Relaxed structures: F-43m ZnSe(110) on Cmcm Sr2Ta2O7(010)

1 cell of ZnSe(110) on 1 of Sr2Ta2O7(010), with [1-10] along [100]; the film is strained by +0.8% and −0.9% in the plane and −0.1% along its normal. The learned potential PET-MAD placed the film on the substrate, for up to three pairs of terminations. DFT then relaxed up to 6 Å on each side of the interface, with the rest of the substrate held and the rest of the film rigid, and the same atoms of each slab alone.

The interface (28 O, 10 Se, 8 Sr, 8 Ta and 10 Zn atoms), relaxed in r2SCAN+rVV10:
64
Lattice="3.9549 0 0 0 5.6893 0 0 0 60.48" pbc="T T F"
O 1.979 2.858 7.755
O 1.978 5.657 7.767
Sr 0 4.257 8.261
Ta 1.979 1.418 8.874
O 0 1.422 9.237
O 1.977 0.03 10.604
O 1.975 2.824 10.596
Sr 0.005 1.424 11.84
Ta 1.982 4.268 11.828
O 0 4.267 12.037
O 1.977 0 13.318
O 1.977 2.845 13.318
O 0 1.422 14.599
Ta 1.977 1.422 14.815
Sr 0 4.267 14.773
O 1.977 2.893 16.023
O 1.977 5.641 16.023
O 0 4.267 17.383
Ta 1.977 4.267 17.669
O 1.977 2.907 18.94
O 1.977 5.627 18.94
Sr 0 1.422 19.106
Sr 1.977 4.267 21.122
O 0 0.062 21.288
O 0 2.783 21.288
Ta 0 1.422 22.56
O 1.977 1.422 22.846
O 0 0.048 24.206
O 0 2.796 24.206
Ta 0 4.267 25.414
Sr 1.977 1.422 25.456
O 1.977 4.267 25.629
O 0 0 26.911
O 0 2.845 26.911
O 1.978 1.397 28.21
Ta 0 1.408 28.418
Sr 1.978 4.272 28.353
O 0 3.02 29.461
O 0 0.072 29.757
O 1.978 4.279 31.003
Ta 0.001 4.042 31.279
O 0.001 2.416 32.061
Sr 1.978 1.015 32.383
O 0.001 5.189 32.801
Se 1.979 3.03 34.704
Zn 0.001 4.378 34.724
Se 0.002 0.252 36.612
Zn 1.979 1.691 36.706
Zn 0.002 4.535 38.627
Se 1.979 3.106 38.676
Se 0.002 0.243 40.642
Zn 1.98 1.675 40.642
Se 1.98 3.088 42.636
Zn 0.002 4.52 42.636
Se 0.002 0.243 44.631
Zn 1.98 1.675 44.631
Se 1.98 3.088 46.626
Zn 0.002 4.52 46.626
Se 0.003 0.225 48.637
Zn 1.982 1.664 48.592
Se 1.98 3.091 50.589
Zn 0.004 4.53 50.691
Zn 1.976 1.261 52.12
Se 0.001 0.119 52.758

The strained slab of F-43m ZnSe(110) alone (10 Se and 10 Zn atoms), relaxed in r2SCAN+rVV10:
20
Lattice="3.9549 0 0 0 5.6893 0 0 0 32" pbc="T T F"
Se 1.978 2.97 6.876
Zn 3.954 4.111 7.512
Zn 1.981 1.691 8.943
Se 0.002 0.252 9.045
Se 1.979 3.074 10.998
Zn 0.003 4.513 11.041
Se 0.002 0.249 13.008
Zn 1.98 1.681 13.008
Se 1.979 3.094 15.003
Zn 0.002 4.526 15.003
Se 0.002 0.249 16.997
Zn 1.98 1.681 16.997
Se 1.979 3.094 18.992
Zn 0.002 4.526 18.992
Se 0.003 0.231 21.004
Zn 1.982 1.67 20.958
Se 1.98 3.098 22.956
Zn 0.004 4.536 23.057
Zn 1.976 1.267 24.487
Se 0.001 0.125 25.124
